Relaxed structures from a DFT study of interstitial O at the Σ3 (112)[1-10] symmetric tilt grain boundary in fluorite CoSi2

They can include metastable forms and reference structures, such as a clean host or a free molecule. Learned potentials proposed many of the starting structures, and made any amorphous part.

A periodic cell (Co66OSi132), relaxed in r2SCAN with the first 27 atoms held:
199
Lattice="11.276 0 0 0 9.2068 0 0 0 24.1439" pbc="T T T"
Si 0.94 2.665 0.966
Si 4.698 2.665 0.966
Si 8.457 2.665 0.966
Co 0.94 4.941 1.145
Co 4.698 4.941 1.145
Co 8.457 4.941 1.145
Si 0.94 7.253 1.174
Si 4.698 7.253 1.174
Si 8.457 7.253 1.174
Si 0.94 2.049 22.768
Si 4.698 2.049 22.768
Si 8.457 2.049 22.768
Si 0.94 6.707 22.861
Si 4.698 6.707 22.861
Si 8.457 6.707 22.861
Co 0.94 4.336 22.952
Co 4.698 4.336 22.952
Co 8.457 4.336 22.952
Si 2.819 5.311 23.992
Si 6.578 5.311 23.992
Si 10.336 5.311 23.992
Co 2.819 7.699 24.004
Co 6.578 7.699 24.004
Co 10.336 7.699 24.004
Si 2.819 0.884 24.141
Si 6.578 0.884 24.141
Si 10.336 0.884 24.141
Co 2.819 1.85 1.999
Co 6.577 1.849 2.001
Co 10.337 1.849 2.001
Si 2.818 8.72 2.091
Si 6.576 8.72 2.091
Si 10.336 8.721 2.091
Si 2.819 4.172 2.208
Si 6.578 4.171 2.204
Si 10.336 4.171 2.204
Si 0.939 1.124 3.192
Si 4.697 1.124 3.191
Si 8.456 1.128 3.192
Co 0.938 8.047 3.243
Co 4.697 8.047 3.243
Co 8.456 8.05 3.24
Si 0.939 5.71 3.265
Si 4.698 5.709 3.264
Si 8.457 5.712 3.265
Si 2.82 2.613 4.251
Si 6.579 2.614 4.253
Si 10.337 2.614 4.254
Co 2.819 4.93 4.345
Co 6.58 4.93 4.34
Co 10.334 4.93 4.34
Si 2.817 7.238 4.336
Si 6.578 7.241 4.335
Si 10.333 7.24 4.335
Co 0.943 1.864 5.356
Co 4.697 1.864 5.355
Co 8.458 1.871 5.359
Si 0.937 4.159 5.405
Si 4.7 4.158 5.404
Si 8.457 4.171 5.418
Si 0.938 8.767 5.413
Si 4.703 8.767 5.413
Si 8.458 8.775 5.406
Si 2.82 1.092 6.445
Si 6.574 1.099 6.448
Si 10.34 1.1 6.448
Si 2.819 5.692 6.51
Si 6.584 5.699 6.5
Si 10.331 5.7 6.501
Co 2.82 7.996 6.502
Co 6.59 8.003 6.5
Co 10.325 8.003 6.5
Si 0.948 2.609 7.546
Si 4.688 2.608 7.545
Si 8.456 2.634 7.536
Co 0.929 4.917 7.578
Co 4.71 4.915 7.576
Co 8.458 4.94 7.6
Si 0.931 7.214 7.557
Si 4.708 7.213 7.557
Si 8.457 7.238 7.607
Co 2.818 1.812 8.642
Co 6.568 1.857 8.631
Co 10.345 1.857 8.632
Si 2.82 4.118 8.614
Si 2.818 8.743 8.648
Si 6.587 8.763 8.637
Si 10.325 8.764 8.638
Si 6.584 4.147 8.664
Si 10.331 4.147 8.664
Si 8.456 1.103 9.643
Si 0.938 1.038 9.726
Si 4.699 1.037 9.725
Si 0.902 5.588 9.747
Si 4.734 5.587 9.745
Si 8.456 5.639 9.75
Co 0.889 7.945 9.761
Co 4.745 7.944 9.761
Co 8.455 8.04 9.844
Si 2.818 7.056 10.455
Si 6.588 7.132 10.69
Si 10.323 7.133 10.691
Si 2.818 2.462 10.8
Si 6.573 2.501 10.797
Si 10.339 2.501 10.797
Co 2.819 4.823 10.767
Co 6.604 4.862 10.883
Co 10.306 4.862 10.883
Co 8.456 1.464 11.93
Si 8.457 3.849 11.949
Si 0.975 3.982 11.878
Si 4.663 3.979 11.879
Co 0.903 1.619 11.997
Co 4.732 1.616 11.996
O 2.815 7.913 12.02
Si 0.953 8.491 12.015
Si 4.684 8.489 12.015
Si 8.454 8.306 12.078
Si 6.579 6.543 13.045
Si 10.331 6.543 13.046
Co 6.561 4.265 13.211
Co 10.356 4.264 13.211
Co 2.82 4.421 13.216
Si 6.625 1.968 13.268
Si 10.284 1.967 13.268
Si 2.818 2.055 13.26
Si 2.816 6.626 13.337
Co 0.863 7.421 14.116
Co 4.771 7.42 14.116
Co 8.455 7.353 14.088
Si 0.929 0.541 14.175
Si 4.704 0.54 14.173
Si 8.455 0.476 14.179
Si 8.458 5.039 14.271
Si 0.91 5.086 14.292
Si 4.729 5.085 14.292
Co 2.817 1.217 15.319
Co 6.59 1.182 15.341
Co 10.319 1.183 15.342
Si 6.577 3.515 15.348
Si 10.334 3.516 15.348
Si 2.818 3.555 15.333
Si 6.613 8.114 15.304
Si 10.299 8.115 15.304
Si 2.818 8.152 15.289
Si 0.921 6.619 16.348
Si 4.713 6.617 16.348
Si 8.456 6.592 16.342
Si 0.932 1.993 16.426
Si 4.704 1.992 16.426
Si 8.455 1.983 16.445
Co 0.936 4.302 16.425
Co 4.7 4.3 16.425
Co 8.456 4.285 16.417
Co 2.818 7.357 17.424
Si 6.578 0.446 17.507
Si 10.334 0.447 17.507
Si 2.817 0.461 17.491
Si 6.582 5.047 17.502
Si 10.331 5.048 17.502
Si 2.819 5.053 17.493
Co 6.589 7.348 17.454
Co 10.322 7.349 17.455
Si 0.939 8.117 18.524
Si 4.697 8.116 18.524
Si 8.456 8.12 18.541
Co 0.94 1.213 18.594
Co 4.695 1.212 18.594
Co 8.455 1.212 18.607
Si 0.939 3.513 18.584
Si 4.697 3.512 18.584
Si 8.456 3.512 18.583
Si 2.819 6.574 19.603
Si 6.58 6.564 19.617
Si 10.335 6.564 19.617
Si 2.818 1.974 19.684
Si 6.575 1.97 19.688
Si 10.336 1.971 19.689
Co 2.818 4.268 19.674
Co 6.576 4.26 19.679
Co 10.336 4.261 19.678
Si 0.942 0.438 20.728
Si 4.697 0.438 20.728
Si 8.458 0.435 20.736
Si 0.94 5.045 20.742
Si 4.698 5.045 20.743
Si 8.456 5.042 20.744
Co 0.942 7.338 20.69
Co 4.699 7.337 20.69
Co 8.458 7.335 20.7
Si 2.821 8.108 21.721
Si 6.577 8.107 21.723
Si 10.341 8.108 21.723
Si 2.82 3.578 21.834
Si 6.578 3.576 21.837
Si 10.337 3.576 21.836
Co 2.82 1.182 21.909
Co 6.577 1.178 21.911
Co 10.338 1.178 21.911

A periodic cell (Co66OSi132), relaxed in r2SCAN with the first 27 atoms held:
199
Lattice="11.276 0 0 0 9.2068 0 0 0 24.1439" pbc="T T T"
Si 0.94 2.665 0.966
Si 4.698 2.665 0.966
Si 8.457 2.665 0.966
Co 0.94 4.941 1.145
Co 4.698 4.941 1.145
Co 8.457 4.941 1.145
Si 0.94 7.253 1.174
Si 4.698 7.253 1.174
Si 8.457 7.253 1.174
Si 0.94 2.049 22.768
Si 4.698 2.049 22.768
Si 8.457 2.049 22.768
Si 0.94 6.707 22.861
Si 4.698 6.707 22.861
Si 8.457 6.707 22.861
Co 0.94 4.336 22.952
Co 4.698 4.336 22.952
Co 8.457 4.336 22.952
Si 2.819 5.311 23.992
Si 6.578 5.311 23.992
Si 10.336 5.311 23.992
Co 2.819 7.699 24.004
Co 6.578 7.699 24.004
Co 10.336 7.699 24.004
Si 2.819 0.884 24.141
Si 6.578 0.884 24.141
Si 10.336 0.884 24.141
Co 2.819 1.855 2.004
Co 6.577 1.853 2.003
Co 10.339 1.856 2.005
Si 2.821 8.728 2.089
Si 6.581 8.727 2.087
Si 10.338 8.729 2.089
Si 2.82 4.179 2.207
Si 6.578 4.179 2.205
Si 10.338 4.181 2.208
Si 0.942 1.145 3.205
Si 4.697 1.14 3.2
Si 8.459 1.142 3.195
Co 0.941 8.065 3.242
Co 4.703 8.06 3.238
Co 8.461 8.062 3.239
Si 0.943 5.728 3.265
Si 4.702 5.724 3.262
Si 8.46 5.725 3.263
Si 2.82 2.639 4.255
Si 6.574 2.635 4.252
Si 10.342 2.642 4.257
Co 2.821 4.952 4.34
Co 6.58 4.95 4.338
Co 10.341 4.958 4.343
Si 2.822 7.26 4.327
Si 6.583 7.262 4.331
Si 10.34 7.269 4.34
Co 0.946 1.911 5.376
Co 4.694 1.9 5.366
Co 8.457 1.906 5.354
Si 0.943 4.209 5.428
Si 4.701 4.194 5.411
Si 8.462 4.204 5.411
Si 0.95 8.815 5.406
Si 4.717 8.808 5.396
Si 8.47 8.811 5.399
Si 2.821 1.147 6.479
Si 6.579 1.137 6.451
Si 10.337 1.153 6.461
Si 2.828 5.739 6.5
Si 6.58 5.738 6.493
Si 10.348 5.75 6.5
Co 2.84 8.045 6.476
Co 6.599 8.039 6.488
Co 10.347 8.056 6.503
Si 8.443 2.687 7.526
Si 0.948 2.678 7.568
Si 4.677 2.657 7.556
Co 0.949 4.991 7.604
Co 4.705 4.96 7.583
Co 8.463 4.996 7.579
Si 0.954 7.296 7.572
Si 4.719 7.263 7.551
Si 8.473 7.292 7.587
Co 6.557 1.904 8.628
Co 10.319 1.948 8.637
Si 6.595 4.195 8.65
Si 2.877 8.81 8.59
Si 6.596 8.81 8.621
Si 10.36 8.838 8.633
Co 2.812 1.904 8.701
Si 2.825 4.21 8.676
Si 10.337 4.238 8.665
Si 8.447 1.157 9.632
Si 4.695 1.103 9.745
Si 4.763 5.646 9.726
Si 0.941 5.735 9.737
Si 8.463 5.714 9.713
Co 0.97 8.109 9.727
Si 0.888 1.212 9.76
Co 4.744 8.011 9.758
Co 8.488 8.094 9.812
Si 2.954 7.162 10.654
Si 6.619 7.199 10.667
Si 10.361 7.262 10.713
Si 6.569 2.545 10.795
Si 10.278 2.602 10.812
Si 2.812 2.556 10.879
Co 6.631 4.914 10.864
Co 2.841 4.979 10.886
Co 10.282 4.978 10.875
O 2.115 8.436 11.369
Si 0.93 4.134 11.74
Si 4.723 4.029 11.839
Co 8.411 1.471 11.928
Si 8.447 3.888 11.95
Co 4.715 1.653 12.024
Si 4.866 8.47 11.987
Co 0.822 1.846 12.085
Si 8.46 8.327 12.062
Si 0.64 8.614 12.144
Si 10.335 6.436 13.03
Si 6.576 6.542 13.002
Si 2.801 6.333 13.083
Co 2.768 4.045 13.151
Co 10.434 4.135 13.172
Co 6.554 4.268 13.214
Si 2.8 1.799 13.286
Si 10.19 1.886 13.295
Si 6.614 1.952 13.277
Co 4.662 7.349 13.983
Co 0.914 7.327 14.073
Co 8.464 7.301 14.052
Si 8.422 0.414 14.197
Si 4.699 0.451 14.186
Si 0.907 0.452 14.297
Si 0.952 5.007 14.287
Si 4.653 4.998 14.255
Si 8.49 4.982 14.258
Si 2.807 8.024 15.241
Si 6.555 8.035 15.23
Co 6.567 1.129 15.333
Si 2.812 3.423 15.341
Si 6.571 3.477 15.338
Si 10.315 8.033 15.272
Co 2.812 1.085 15.368
Co 10.295 1.117 15.359
Si 10.326 3.455 15.351
Si 0.924 6.55 16.327
Si 4.692 6.56 16.288
Si 8.449 6.552 16.316
Si 0.922 1.923 16.449
Si 4.689 1.929 16.436
Si 8.433 1.936 16.447
Co 0.938 4.231 16.408
Co 4.679 4.245 16.392
Co 8.452 4.246 16.401
Co 2.819 7.292 17.409
Co 6.565 7.306 17.397
Co 10.322 7.296 17.431
Si 2.814 0.392 17.528
Si 6.569 0.404 17.503
Si 10.322 0.394 17.522
Si 2.81 4.995 17.49
Si 6.564 4.999 17.481
Si 10.332 4.996 17.491
Si 0.935 8.068 18.512
Si 4.693 8.073 18.51
Si 8.44 8.075 18.512
Co 0.93 1.166 18.607
Co 4.694 1.173 18.604
Co 8.444 1.174 18.609
Si 0.935 3.47 18.585
Si 4.694 3.478 18.569
Si 8.451 3.48 18.574
Si 2.817 6.537 19.599
Si 6.574 6.541 19.589
Si 10.332 6.534 19.606
Si 2.813 1.942 19.686
Si 6.57 1.946 19.688
Si 10.326 1.94 19.69
Co 2.815 4.233 19.671
Co 6.571 4.236 19.669
Co 10.333 4.23 19.674
Si 0.938 0.413 20.741
Si 4.699 0.417 20.738
Si 8.454 0.415 20.74
Si 0.936 5.021 20.736
Si 4.695 5.024 20.734
Si 8.452 5.022 20.734
Co 0.94 7.312 20.683
Co 4.698 7.315 20.682
Co 8.452 7.313 20.683
Si 2.82 8.09 21.715
Si 6.576 8.091 21.715
Si 10.335 8.089 21.713
Si 2.82 3.566 21.836
Si 6.577 3.567 21.834
Si 10.335 3.565 21.837
Co 2.818 1.166 21.913
Co 6.577 1.167 21.916
Co 10.336 1.164 21.916

A slab (Co66OSi132), relaxed in r2SCAN with the first 27 atoms held:
199
Lattice="11.276 0 0 0 9.2068 0 0 0 36.63" pbc="T T F"
Si 0.942 2.056 15.955
Si 4.701 2.056 15.955
Si 8.459 2.056 15.955
Co 0.942 4.343 16.138
Co 4.701 4.343 16.138
Co 8.459 4.343 16.138
Si 0.942 6.712 16.061
Si 4.701 6.712 16.061
Si 8.459 6.712 16.061
Si 2.821 5.323 17.182
Si 6.58 5.323 17.182
Si 10.339 5.323 17.182
Co 2.821 7.716 17.198
Co 6.58 7.716 17.198
Co 10.339 7.716 17.198
Si 2.821 0.9 17.333
Si 6.58 0.9 17.333
Si 10.339 0.9 17.333
Si 0.942 2.677 18.299
Si 4.701 2.677 18.299
Si 8.459 2.677 18.299
Co 0.942 4.953 18.475
Co 4.701 4.953 18.475
Co 8.459 4.953 18.475
Si 0.942 7.269 18.515
Si 4.701 7.269 18.515
Si 8.459 7.269 18.515
Co 2.831 4.138 6.496
Co 6.59 4.138 6.496
Co 10.348 4.138 6.496
Si 2.828 6.374 6.548
Si 6.587 6.374 6.548
Si 10.345 6.374 6.548
Si 0.951 4.946 7.435
Si 4.709 4.946 7.435
Si 8.468 4.946 7.435
Co 0.949 7.259 7.412
Co 4.707 7.259 7.412
Co 8.466 7.259 7.412
Si 0.946 0.345 7.507
Si 4.704 0.345 7.507
Si 8.463 0.345 7.507
Co 2.826 1.193 8.455
Co 6.585 1.193 8.455
Co 10.343 1.193 8.455
Si 2.828 8.092 8.473
Si 6.587 8.092 8.473
Si 10.345 8.092 8.473
Si 2.823 3.443 8.587
Si 6.582 3.443 8.587
Si 10.34 3.443 8.587
Si 0.947 1.934 9.59
Si 4.705 1.934 9.59
Si 8.464 1.934 9.59
Co 0.946 4.241 9.636
Co 4.704 4.241 9.636
Co 8.463 4.241 9.636
Si 0.945 6.534 9.575
Si 4.704 6.534 9.575
Si 8.462 6.534 9.575
Si 2.824 0.431 10.634
Si 6.583 0.431 10.634
Si 10.341 0.431 10.634
Co 2.825 7.324 10.638
Co 6.584 7.324 10.638
Co 10.342 7.324 10.638
Si 2.826 5.022 10.681
Si 6.584 5.022 10.681
Si 10.343 5.022 10.681
Si 0.946 8.097 11.716
Si 4.705 8.097 11.716
Si 8.463 8.097 11.716
Co 0.945 1.178 11.765
Co 4.703 1.178 11.765
Co 8.462 1.178 11.765
Si 0.942 3.473 11.793
Si 4.7 3.473 11.793
Si 8.459 3.473 11.793
Si 2.821 6.55 12.812
Si 6.579 6.55 12.812
Si 10.338 6.55 12.812
Si 2.824 1.942 12.858
Si 6.582 1.942 12.858
Si 10.341 1.942 12.858
Co 2.822 4.244 12.864
Co 6.58 4.244 12.864
Co 10.339 4.244 12.864
Si 0.942 0.432 13.914
Si 4.701 0.432 13.914
Si 8.459 0.432 13.914
Si 0.943 5.034 13.926
Si 4.702 5.034 13.927
Si 8.46 5.034 13.926
Co 0.942 7.327 13.887
Co 4.701 7.327 13.887
Co 8.459 7.327 13.887
Si 2.822 8.107 14.909
Si 6.581 8.107 14.909
Si 10.339 8.107 14.909
Si 2.821 3.574 15.026
Si 6.58 3.574 15.026
Si 10.338 3.574 15.026
Co 2.822 1.18 15.097
Co 6.58 1.18 15.096
Co 10.339 1.18 15.097
Co 2.821 1.869 19.336
Co 6.581 1.867 19.337
Co 10.338 1.869 19.337
Si 2.82 8.74 19.43
Si 6.58 8.739 19.432
Si 10.339 8.74 19.431
Si 2.821 4.191 19.542
Si 6.58 4.189 19.541
Si 10.338 4.192 19.542
Si 0.941 1.146 20.527
Si 4.7 1.144 20.527
Si 8.459 1.145 20.531
Si 0.941 5.732 20.595
Si 4.7 5.73 20.592
Si 8.457 5.731 20.593
Co 0.941 8.069 20.588
Co 4.698 8.067 20.587
Co 8.461 8.067 20.588
Si 2.822 2.64 21.59
Si 6.581 2.639 21.593
Si 10.337 2.644 21.592
Co 2.819 4.959 21.677
Co 6.578 4.956 21.673
Co 10.335 4.963 21.677
Si 2.818 7.265 21.681
Si 6.579 7.261 21.671
Si 10.339 7.268 21.688
Co 0.939 1.897 22.687
Co 4.698 1.893 22.687
Co 8.463 1.894 22.694
Si 0.937 4.189 22.742
Si 4.697 4.186 22.739
Si 8.456 4.187 22.743
Si 0.94 8.806 22.76
Si 4.697 8.8 22.758
Si 8.475 8.803 22.758
Si 2.816 1.131 23.793
Si 6.579 1.137 23.801
Si 10.341 1.138 23.809
Si 2.813 5.729 23.842
Si 6.582 5.726 23.837
Si 10.333 5.731 23.844
Co 2.809 8.035 23.847
Co 6.589 8.038 23.825
Co 10.352 8.038 23.864
Si 4.697 2.647 24.878
Si 8.467 2.647 24.886
Si 0.936 2.652 24.877
Co 4.697 4.944 24.905
Co 8.457 4.941 24.91
Co 0.929 4.952 24.908
Si 4.7 7.242 24.88
Si 8.46 7.246 24.908
Si 0.949 7.256 24.958
Co 2.812 1.862 25.972
Co 6.576 1.893 25.985
Co 10.346 1.871 26
Si 2.816 4.179 25.972
Si 6.573 4.197 26.007
Si 10.334 4.186 26.008
Si 2.83 8.764 26.03
Si 6.613 8.798 25.985
Si 10.368 8.769 26.032
Co 4.743 8.026 27.03
Si 0.949 1.132 27.072
Si 4.69 1.127 27.051
Si 8.453 1.137 27.063
Si 0.937 5.689 27.071
Si 4.691 5.724 27.063
Si 8.447 5.705 27.054
Co 8.467 8.01 27.088
Co 0.99 7.988 27.207
Si 2.808 2.63 28.112
Co 2.811 4.91 28.127
Si 6.554 2.666 28.153
Si 10.326 2.666 28.161
Co 6.574 4.98 28.178
Co 10.321 4.964 28.185
Si 2.915 7.175 28.238
Si 6.571 7.232 28.184
Si 10.308 7.195 28.2
Si 0.945 4.133 29.127
Si 4.685 4.121 29.111
Si 8.44 4.132 29.135
Si 4.739 8.812 29.119
Si 0.643 8.908 29.125
Si 8.481 8.851 29.133
Co 0.924 1.842 29.327
Co 4.686 1.818 29.284
Co 8.421 1.867 29.261
O 3.48 7.88 29.711
Si 6.57 1.091 30.177
Si 10.27 1.227 30.255
Si 2.82 1.557 30.338

A slab (Co66OSi132), relaxed in r2SCAN with the first 27 atoms held:
199
Lattice="11.276 0 0 0 9.2068 0 0 0 36.63" pbc="T T F"
Si 0.942 2.056 15.955
Si 4.701 2.056 15.955
Si 8.459 2.056 15.955
Co 0.942 4.343 16.138
Co 4.701 4.343 16.138
Co 8.459 4.343 16.138
Si 0.942 6.712 16.061
Si 4.701 6.712 16.061
Si 8.459 6.712 16.061
Si 2.821 5.323 17.182
Si 6.58 5.323 17.182
Si 10.339 5.323 17.182
Co 2.821 7.716 17.198
Co 6.58 7.716 17.198
Co 10.339 7.716 17.198
Si 2.821 0.9 17.333
Si 6.58 0.9 17.333
Si 10.339 0.9 17.333
Si 0.942 2.677 18.299
Si 4.701 2.677 18.299
Si 8.459 2.677 18.299
Co 0.942 4.953 18.475
Co 4.701 4.953 18.475
Co 8.459 4.953 18.475
Si 0.942 7.269 18.515
Si 4.701 7.269 18.515
Si 8.459 7.269 18.515
Co 2.831 4.138 6.496
Co 6.59 4.138 6.496
Co 10.349 4.138 6.496
Si 2.829 6.374 6.549
Si 6.587 6.374 6.549
Si 10.346 6.374 6.549
Si 0.951 4.946 7.436
Si 4.71 4.946 7.436
Si 8.468 4.946 7.436
Co 0.949 7.26 7.412
Co 4.708 7.26 7.412
Co 8.466 7.26 7.412
Si 0.946 0.345 7.507
Si 4.705 0.345 7.507
Si 8.463 0.345 7.507
Co 2.826 1.193 8.455
Co 6.585 1.193 8.455
Co 10.344 1.193 8.455
Si 2.829 8.092 8.473
Si 6.587 8.093 8.473
Si 10.346 8.092 8.473
Si 2.823 3.444 8.588
Si 6.582 3.444 8.588
Si 10.341 3.444 8.588
Si 0.947 1.934 9.591
Si 4.706 1.934 9.591
Si 8.464 1.934 9.591
Co 0.946 4.241 9.637
Co 4.705 4.241 9.637
Co 8.463 4.241 9.637
Si 0.945 6.534 9.575
Si 4.704 6.534 9.575
Si 8.463 6.534 9.575
Si 2.824 0.431 10.635
Si 6.583 0.431 10.634
Si 10.342 0.431 10.634
Co 2.825 7.325 10.638
Co 6.584 7.325 10.638
Co 10.343 7.324 10.638
Si 2.826 5.022 10.681
Si 6.585 5.022 10.681
Si 10.343 5.022 10.681
Si 0.946 8.097 11.716
Si 4.705 8.097 11.716
Si 8.463 8.097 11.716
Co 0.945 1.178 11.766
Co 4.704 1.178 11.765
Co 8.463 1.178 11.765
Si 0.942 3.473 11.793
Si 4.701 3.473 11.793
Si 8.459 3.473 11.793
Si 2.821 6.55 12.812
Si 6.58 6.55 12.812
Si 10.338 6.55 12.812
Si 2.824 1.942 12.858
Si 6.583 1.942 12.858
Si 10.341 1.942 12.858
Co 2.822 4.244 12.865
Co 6.581 4.244 12.864
Co 10.339 4.244 12.865
Si 0.942 0.432 13.914
Si 4.701 0.432 13.914
Si 8.459 0.432 13.914
Si 0.943 5.034 13.926
Si 4.702 5.034 13.926
Si 8.46 5.034 13.926
Co 0.942 7.327 13.887
Co 4.701 7.327 13.887
Co 8.46 7.327 13.887
Si 2.822 8.106 14.909
Si 6.581 8.106 14.909
Si 10.34 8.106 14.909
Si 2.821 3.574 15.026
Si 6.58 3.574 15.026
Si 10.338 3.574 15.026
Co 2.822 1.18 15.097
Co 6.58 1.179 15.097
Co 10.339 1.18 15.097
Co 2.821 1.867 19.336
Co 6.581 1.866 19.334
Co 10.338 1.868 19.336
Si 2.821 8.738 19.432
Si 6.581 8.738 19.433
Si 10.339 8.739 19.433
Si 2.821 4.188 19.536
Si 6.58 4.188 19.537
Si 10.338 4.189 19.54
Si 0.941 1.142 20.523
Si 4.702 1.141 20.522
Si 8.459 1.143 20.526
Si 0.941 5.732 20.597
Si 4.7 5.731 20.595
Si 8.461 5.731 20.593
Co 0.942 8.066 20.589
Co 4.701 8.065 20.589
Co 8.46 8.066 20.589
Si 2.823 2.635 21.591
Si 6.582 2.638 21.589
Si 10.339 2.639 21.593
Co 2.819 4.953 21.672
Co 6.58 4.956 21.668
Co 10.338 4.958 21.672
Si 2.821 7.26 21.682
Si 6.582 7.263 21.684
Si 10.338 7.264 21.688
Co 0.943 1.884 22.684
Co 4.704 1.883 22.68
Co 8.457 1.888 22.686
Si 0.94 4.18 22.739
Si 4.701 4.178 22.734
Si 8.458 4.183 22.738
Si 0.946 8.793 22.766
Si 4.704 8.793 22.763
Si 8.464 8.796 22.764
Si 2.822 1.124 23.785
Si 6.578 1.13 23.802
Si 10.337 1.13 23.796
Si 2.824 5.719 23.84
Si 6.587 5.723 23.834
Si 10.339 5.723 23.84
Co 2.825 8.022 23.857
Co 6.584 8.03 23.855
Co 10.344 8.033 23.861
Si 0.943 2.646 24.872
Si 4.707 2.641 24.869
Si 8.451 2.642 24.875
Co 0.942 4.944 24.903
Co 4.71 4.939 24.894
Co 8.457 4.94 24.902
Si 4.71 7.241 24.924
Si 8.465 7.243 24.924
Si 0.941 7.252 24.942
Co 2.827 1.862 25.965
Co 6.573 1.866 25.992
Co 10.336 1.879 25.971
Si 2.827 4.17 25.983
Si 6.583 4.177 25.995
Si 10.333 4.191 25.994
Si 2.823 8.781 26.01
Si 6.586 8.768 26.016
Si 10.358 8.78 26.033
Si 4.72 5.67 27.047
Si 8.451 5.696 27.047
Si 0.945 1.134 27.057
Si 4.691 1.125 27.063
Si 8.46 1.137 27.061
Si 0.938 5.687 27.055
Co 4.696 7.989 27.142
Co 8.472 8.005 27.121
Co 0.967 8.009 27.178
Si 2.826 7.109 28.025
Si 2.825 2.634 28.112
Si 6.561 2.653 28.15
Si 10.306 2.699 28.112
Co 2.84 4.915 28.159
Co 6.574 4.942 28.18
Co 10.325 4.997 28.173
Si 6.611 7.17 28.196
Si 10.349 7.219 28.217
Si 8.458 4.148 29.134
Si 0.943 4.189 29.128
Si 5.021 8.862 29.1
Si 8.425 8.881 29.141
Co 0.913 1.948 29.204
Si 4.695 4.09 29.158
Si 0.844 8.889 29.207
Co 4.661 1.771 29.343
Co 8.464 1.884 29.273
Si 10.362 1.174 30.133
Si 2.713 1.116 30.174
Si 6.615 1.248 30.24
O 2.151 8.702 30.277
